Relaxed crystal structures

Nb2Fe3Si (P63/mmc), relaxed in r2SCAN:
{"group": "P6_3/mmc", "cell": {"a": 4.821, "c": 7.979}, "sites": [["Nb", "4f", "1/3", "2/3", 0.0616], ["Fe", "6h", 0.8303, 0.6606, 0.25], ["Si", "2a", 0, 0, 0]]}

Os2FeSi (Fm-3m), relaxed in r2SCAN:
{"group": "Fm-3m", "cell": {"a": 5.91}, "sites": [["Fe", "4a", 0, 0, 0], ["Si", "4b", 0.5, 0.5, 0.5], ["Os", "8c", 0.25, 0.25, 0.25]]}

Mn2FeSi (Cmcm), relaxed in r2SCAN:
{"group": "Cmcm", "cell": {"a": 5.501, "b": 8.559, "c": 4.113}, "sites": [["Si", "4c", 0, 0.3391, 0.25], ["Fe", "4c", 0, 0.8614, 0.25], ["Mn", "8g", 0.259, 0.1059, 0.25]]}

Li2FeSi (F-43m), relaxed in r2SCAN:
{"group": "F-43m", "cell": {"a": 5.86}, "sites": [["Si", "4a", 0, 0, 0], ["Fe", "4c", 0.25, 0.25, 0.25], ["Li", "4b", 0.5, 0.5, 0.5], ["Li", "4d", 0.75, 0.75, 0.75]]}

Re2FeSi (Fm-3m), relaxed in r2SCAN:
{"group": "Fm-3m", "cell": {"a": 5.926}, "sites": [["Fe", "4a", 0, 0, 0], ["Si", "4b", 0.5, 0.5, 0.5], ["Re", "8c", 0.25, 0.25, 0.25]]}

FeNiSi (P-62m), relaxed in r2SCAN:
{"group": "P-62m", "cell": {"a": 5.887, "c": 3.46}, "sites": [["Fe", "3g", 0.5902, 0, 0.5], ["Ni", "3f", 0.251, 0, 0], ["Si", "2c", "1/3", "2/3", 0], ["Si", "1b", 0, 0, 0.5]]}

BaFeSi (P63/mmc), relaxed in r2SCAN:
{"group": "P6_3/mmc", "cell": {"a": 4.247, "c": 10.138}, "sites": [["Ba", "2a", 0, 0, 0], ["Fe", "2c", "1/3", "2/3", 0.25], ["Si", "2d", "1/3", "2/3", 0.75]]}

YFe3Si2 (P6/mmm), relaxed in r2SCAN:
{"group": "P6/mmm", "cell": {"a": 5.12, "c": 3.793}, "sites": [["Y", "1a", 0, 0, 0], ["Fe", "3g", 0.5, 0, 0.5], ["Si", "2c", "1/3", "2/3", 0]]}
